Relaxed structures from a DFT study of SiCl2CH2CHCH2 adsorbed on Ni-terminated δ-Ni2Si(100) (axes b < a < c)

They can include metastable forms and reference structures, such as a clean host or a free molecule. Learned potentials proposed many of the starting structures, and made any amorphous part.

A slab (C3Cl2H5Ni48Si25), relaxed in rev-vdW-DF2 with the first 32 atoms held:
83
Lattice="10.2355 0 0 -0.551 10.2207 0 0 0 22.5" pbc="T T F"
Ni 0.311 1.679 6
Ni 7.85 4.234 6
Ni 5.154 6.789 6
Ni 2.457 9.344 6
Ni 4.737 0.949 6.646
Ni 2.041 3.504 6.646
Ni 9.58 6.059 6.646
Ni 6.883 8.614 6.646
Si 9.008 0.055 6.872
Si 6.311 2.61 6.872
Si 3.615 5.165 6.872
Si 0.918 7.72 6.872
Si 2.542 1.332 7.232
Si -0.155 3.887 7.232
Si 7.384 6.443 7.232
Si 4.687 8.998 7.232
Ni 8.507 2.226 7.459
Ni 5.81 4.782 7.459
Ni 3.114 7.337 7.459
Ni 0.417 9.892 7.459
Ni 6.777 0.401 8.104
Ni 4.081 2.956 8.104
Ni 1.384 5.511 8.104
Ni 8.923 8.067 8.104
Ni 0.762 2.154 8.508
Ni 8.3 4.709 8.508
Ni 5.604 7.264 8.508
Ni 2.907 9.819 8.508
Ni 9.268 0.329 9.154
Ni 6.571 2.884 9.154
Ni 3.874 5.439 9.154
Ni 1.178 7.994 9.154
Si 4.999 1.214 9.309
Si 2.289 3.784 9.307
Si 9.832 6.336 9.348
Si 7.148 8.878 9.35
Si 8.741 2.464 9.775
Si 6.046 5.032 9.751
Si 3.347 7.582 9.793
Si 0.649 10.135 9.784
Ni 2.79 1.596 9.888
Ni 0.074 4.141 9.93
Ni 7.617 6.69 9.95
Ni 4.921 9.236 9.93
Ni 1.787 5.982 10.532
Ni 9.356 8.505 10.535
Ni 7.205 0.79 10.574
Ni 4.512 3.439 10.592
Ni 0.394 1.734 11.031
Ni 7.844 4.277 11.039
Ni 5.194 6.745 11.081
Ni 2.493 9.41 11.052
Ni 4.72 0.95 11.542
Ni 2.043 3.505 11.533
Ni 9.556 6.027 11.581
Ni 6.83 8.582 11.586
Si 6.285 2.545 12.013
Si 3.571 5.138 12.143
Si 2.528 1.329 12.197
Ni 8.536 2.205 12.157
Ni 3.088 7.349 12.221
Ni 0.38 9.878 12.234
Si 8.371 10.186 12.214
Si -0.146 3.883 12.265
Si 7.358 6.402 12.288
Si 0.844 7.659 12.274
Si 4.679 9.024 12.26
Ni 5.8 4.703 12.441
Ni 1.377 5.486 12.88
Ni 8.882 8.02 12.879
Ni 6.758 0.455 13.016
Ni 4.031 2.942 12.986
Si 5.684 3.929 14.554
C 7.343 0.115 14.972
C 6.424 1.162 15.001
H 7.848 2.799 15.033
H 8.406 0.317 15.13
H 5.371 0.91 15.16
H 6.467 9.31 15.159
C 6.802 2.588 15.315
Cl 3.729 3.117 15.251
Cl 5.867 5.605 15.808
H 6.718 2.74 16.409

A slab (C3Cl2H5Ni48Si25), relaxed in rev-vdW-DF2 with the first 32 atoms held:
83
Lattice="10.2355 0 0 -0.551 10.2207 0 0 0 22.5" pbc="T T F"
Ni 0.311 1.679 6
Ni 7.85 4.234 6
Ni 5.154 6.789 6
Ni 2.457 9.344 6
Ni 4.737 0.949 6.646
Ni 2.041 3.504 6.646
Ni 9.58 6.059 6.646
Ni 6.883 8.614 6.646
Si 9.008 0.055 6.872
Si 6.311 2.61 6.872
Si 3.615 5.165 6.872
Si 0.918 7.72 6.872
Si 2.542 1.332 7.232
Si -0.155 3.887 7.232
Si 7.384 6.443 7.232
Si 4.687 8.998 7.232
Ni 8.507 2.226 7.459
Ni 5.81 4.782 7.459
Ni 3.114 7.337 7.459
Ni 0.417 9.892 7.459
Ni 6.777 0.401 8.104
Ni 4.081 2.956 8.104
Ni 1.384 5.511 8.104
Ni 8.923 8.067 8.104
Ni 0.762 2.154 8.508
Ni 8.3 4.709 8.508
Ni 5.604 7.264 8.508
Ni 2.907 9.819 8.508
Ni 9.268 0.329 9.154
Ni 6.571 2.884 9.154
Ni 3.874 5.439 9.154
Ni 1.178 7.994 9.154
Si 4.987 1.221 9.29
Si 7.152 8.878 9.317
Si 2.288 3.783 9.354
Si 9.843 6.328 9.35
Si 8.746 2.475 9.753
Si 6.035 5.031 9.782
Si 3.342 7.582 9.785
Si 0.646 10.137 9.794
Ni 2.766 1.578 9.922
Ni 7.627 6.688 9.931
Ni 4.939 9.255 9.882
Ni 0.079 4.135 9.953
Ni 1.802 5.966 10.537
Ni 9.368 8.498 10.536
Ni 7.242 0.845 10.588
Ni 4.441 3.412 10.566
Ni 7.891 4.235 11.039
Ni 5.205 6.87 11.032
Ni 0.264 1.712 11.081
Ni 2.511 9.381 11.055
Ni 4.738 0.927 11.511
Ni 6.878 8.622 11.548
Ni 2.013 3.44 11.594
Ni 9.551 6.034 11.584
Si 6.259 2.584 11.96
Si 8.974 0.005 12.177
Ni 5.778 4.802 12.18
Si 3.525 5.074 12.207
Ni 3.104 7.3 12.235
Si 4.68 8.991 12.19
Ni 0.428 9.87 12.227
Si 2.579 1.322 12.257
Si -0.19 3.859 12.293
Si 7.374 6.448 12.263
Si 0.861 7.644 12.276
Ni 8.432 2.213 12.431
Ni 1.345 5.463 12.882
Ni 8.896 8.052 12.883
Ni 6.739 0.389 12.988
Ni 4.183 2.931 13.004
Si 7.587 2.081 14.529
C 4.937 3.487 14.921
C 3.98 2.469 14.989
H 4.561 4.511 15.029
H 6.909 4.329 15.078
H 4.275 1.436 15.187
H 2.942 2.723 15.216
Cl 6.693 0.173 15.262
C 6.405 3.366 15.28
Cl 9.275 2.176 15.778
H 6.48 3.206 16.373

A slab (C3Cl2H5Ni48Si25), relaxed in rev-vdW-DF2 with the first 32 atoms held:
83
Lattice="10.2355 0 0 -0.551 10.2207 0 0 0 22.5" pbc="T T F"
Ni 0.311 1.679 6
Ni 7.85 4.234 6
Ni 5.154 6.789 6
Ni 2.457 9.344 6
Ni 4.737 0.949 6.646
Ni 2.041 3.504 6.646
Ni 9.58 6.059 6.646
Ni 6.883 8.614 6.646
Si 9.008 0.055 6.872
Si 6.311 2.61 6.872
Si 3.615 5.165 6.872
Si 0.918 7.72 6.872
Si 2.542 1.332 7.232
Si -0.155 3.887 7.232
Si 7.384 6.443 7.232
Si 4.687 8.998 7.232
Ni 8.507 2.226 7.459
Ni 5.81 4.782 7.459
Ni 3.114 7.337 7.459
Ni 0.417 9.892 7.459
Ni 6.777 0.401 8.104
Ni 4.081 2.956 8.104
Ni 1.384 5.511 8.104
Ni 8.923 8.067 8.104
Ni 0.762 2.154 8.508
Ni 8.3 4.709 8.508
Ni 5.604 7.264 8.508
Ni 2.907 9.819 8.508
Ni 9.268 0.329 9.154
Ni 6.571 2.884 9.154
Ni 3.874 5.439 9.154
Ni 1.178 7.994 9.154
Si 4.99 1.217 9.299
Si 2.29 3.782 9.339
Si 9.838 6.332 9.367
Si 7.155 8.88 9.351
Si 6.061 5.055 9.701
Si 8.74 2.481 9.77
Si 3.357 7.579 9.796
Si 0.658 10.135 9.789
Ni 2.787 1.596 9.914
Ni 4.936 9.247 9.913
Ni 0.074 4.134 9.951
Ni 7.625 6.693 9.957
Ni 1.784 5.979 10.526
Ni 9.362 8.499 10.533
Ni 7.24 0.822 10.585
Ni 4.542 3.502 10.581
Ni 0.319 1.703 11.037
Ni 2.523 9.398 11.045
Ni 7.759 4.26 11.056
Ni 5.2 6.688 11.102
Ni 4.729 0.94 11.528
Ni 2.032 3.454 11.571
Ni 9.539 5.992 11.601
Ni 6.83 8.581 11.586
Si 6.252 2.585 11.969
Si 3.569 5.111 12.102
Si 2.544 1.318 12.249
Ni 3.087 7.324 12.22
Si 4.675 8.996 12.241
Ni 0.415 9.846 12.216
Si 8.406 10.192 12.183
Ni 8.472 2.204 12.308
Si -0.159 3.838 12.286
Si 7.354 6.394 12.291
Si 0.839 7.618 12.294
Ni 5.814 4.734 12.732
Ni 4.097 2.934 12.947
Ni 1.378 5.445 12.87
Ni 8.876 8.023 12.87
Ni 6.736 0.419 12.986
Si 8.102 2.316 14.463
C 4.984 4.063 14.581
C 6.264 4.682 14.726
H 4.918 2.979 14.837
H 4.119 4.657 14.891
H 8.383 4.63 15.046
H 6.237 5.735 15.035
C 7.507 3.969 15.191
Cl 6.667 0.83 15.264
Cl 9.778 1.85 15.631
H 7.432 3.798 16.283

A slab (C3Cl2H5Ni48Si25), relaxed in rev-vdW-DF2 with the first 32 atoms held:
83
Lattice="10.2355 0 0 -0.551 10.2207 0 0 0 22.5" pbc="T T F"
Ni 0.311 1.679 6
Ni 7.85 4.234 6
Ni 5.154 6.789 6
Ni 2.457 9.344 6
Ni 4.737 0.949 6.646
Ni 2.041 3.504 6.646
Ni 9.58 6.059 6.646
Ni 6.883 8.614 6.646
Si 9.008 0.055 6.872
Si 6.311 2.61 6.872
Si 3.615 5.165 6.872
Si 0.918 7.72 6.872
Si 2.542 1.332 7.232
Si -0.155 3.887 7.232
Si 7.384 6.443 7.232
Si 4.687 8.998 7.232
Ni 8.507 2.226 7.459
Ni 5.81 4.782 7.459
Ni 3.114 7.337 7.459
Ni 0.417 9.892 7.459
Ni 6.777 0.401 8.104
Ni 4.081 2.956 8.104
Ni 1.384 5.511 8.104
Ni 8.923 8.067 8.104
Ni 0.762 2.154 8.508
Ni 8.3 4.709 8.508
Ni 5.604 7.264 8.508
Ni 2.907 9.819 8.508
Ni 9.268 0.329 9.154
Ni 6.571 2.884 9.154
Ni 3.874 5.439 9.154
Ni 1.178 7.994 9.154
Si 5.007 1.218 9.337
Si 2.296 3.779 9.314
Si 9.834 6.339 9.345
Si 7.146 8.883 9.37
Si 3.367 7.612 9.702
Si 8.75 2.472 9.784
Si 6.038 5.034 9.773
Si 0.656 10.127 9.797
Ni 2.786 1.58 9.901
Ni 0.094 4.156 9.923
Ni 4.929 9.247 9.944
Ni 7.612 6.684 9.951
Ni 7.216 0.823 10.526
Ni 9.324 8.522 10.531
Ni 4.523 3.391 10.586
Ni 1.864 6.083 10.602
Ni 0.372 1.727 11.037
Ni 7.849 4.25 11.045
Ni 5.055 6.798 11.071
Ni 2.498 9.242 11.101
Ni 2.033 3.479 11.539
Ni 4.678 0.924 11.566
Ni 9.56 6.014 11.57
Ni 6.828 8.534 11.604
Si 3.537 5.142 12.044
Si 6.259 2.523 12.149
Si 2.521 1.313 12.221
Ni 8.499 2.161 12.206
Si 0.874 7.649 12.191
Ni 0.376 9.868 12.211
Si -0.176 3.854 12.252
Ni 5.765 4.743 12.319
Si 7.366 6.381 12.291
Si 4.641 8.969 12.259
Si 8.367 10.153 12.292
Ni 3.119 7.321 12.76
Ni 6.72 0.36 12.86
Ni 1.344 5.44 12.896
Ni 8.904 7.989 12.886
Ni 4.046 2.965 13.001
Si 5.314 4.608 14.482
C 3.008 8.059 14.69
C 3.273 6.691 14.811
H 1.988 8.44 14.777
H 3.798 8.779 14.922
H 2.425 6.015 15.01
H 5.387 6.97 15.081
Cl 3.876 3.113 15.284
C 4.619 6.195 15.256
Cl 7.005 4.136 15.619
H 4.585 6.007 16.346

A slab (C3Cl2H5Ni48Si25), relaxed in rev-vdW-DF2 with the first 32 atoms held:
83
Lattice="10.2355 0 0 -0.551 10.2207 0 0 0 22.5" pbc="T T F"
Ni 0.311 1.679 6
Ni 7.85 4.234 6
Ni 5.154 6.789 6
Ni 2.457 9.344 6
Ni 4.737 0.949 6.646
Ni 2.041 3.504 6.646
Ni 9.58 6.059 6.646
Ni 6.883 8.614 6.646
Si 9.008 0.055 6.872
Si 6.311 2.61 6.872
Si 3.615 5.165 6.872
Si 0.918 7.72 6.872
Si 2.542 1.332 7.232
Si -0.155 3.887 7.232
Si 7.384 6.443 7.232
Si 4.687 8.998 7.232
Ni 8.507 2.226 7.459
Ni 5.81 4.782 7.459
Ni 3.114 7.337 7.459
Ni 0.417 9.892 7.459
Ni 6.777 0.401 8.104
Ni 4.081 2.956 8.104
Ni 1.384 5.511 8.104
Ni 8.923 8.067 8.104
Ni 0.762 2.154 8.508
Ni 8.3 4.709 8.508
Ni 5.604 7.264 8.508
Ni 2.907 9.819 8.508
Ni 9.268 0.329 9.154
Ni 6.571 2.884 9.154
Ni 3.874 5.439 9.154
Ni 1.178 7.994 9.154
Si 5.006 1.216 9.332
Si 2.306 3.785 9.333
Si 9.837 6.344 9.333
Si 7.147 8.893 9.342
Si 0.671 10.158 9.695
Si 8.74 2.46 9.792
Si 6.045 5.029 9.779
Si 3.33 7.58 9.794
Ni 2.783 1.591 9.896
Ni 0.087 4.136 9.898
Ni 7.641 6.717 9.928
Ni 4.917 9.233 9.927
Ni 7.183 0.841 10.525
Ni 4.508 3.368 10.583
Ni 1.781 5.947 10.591
Ni 9.452 8.642 10.653
Ni 7.895 4.289 11.029
Ni 5.195 6.83 11.049
Ni 0.321 1.56 11.08
Ni 2.353 9.358 11.083
Ni 4.707 0.89 11.56
Ni 1.962 3.43 11.575
Ni 9.585 6.064 11.568
Ni 6.884 8.597 11.565
Si 3.587 5.131 12
Si 2.531 1.245 12.144
Ni 8.45 2.195 12.213
Si 6.217 2.503 12.229
Si 9.989 3.876 12.169
Ni 5.803 4.733 12.214
Ni 3.076 7.315 12.226
Si 7.373 6.422 12.25
Si 0.84 7.699 12.251
Si 4.679 8.962 12.261
Si 8.439 10.21 12.268
Ni 0.456 9.952 12.832
Ni 6.763 0.339 12.882
Ni 8.864 8.016 12.935
Ni 3.955 2.934 12.967
Ni 1.377 5.376 12.99
Si 1.965 3.316 14.073
H 2.836 0.144 14.771
C 0.721 0.623 14.789
H 9.993 2.535 14.754
C 1.261 9.98 14.765
C 0.76 2.123 14.964
H 9.992 0.191 15.08
H 1.143 8.947 15.097
Cl 3.877 2.946 15.246
Cl 1.485 5.169 15.264
H 0.949 2.321 16.037
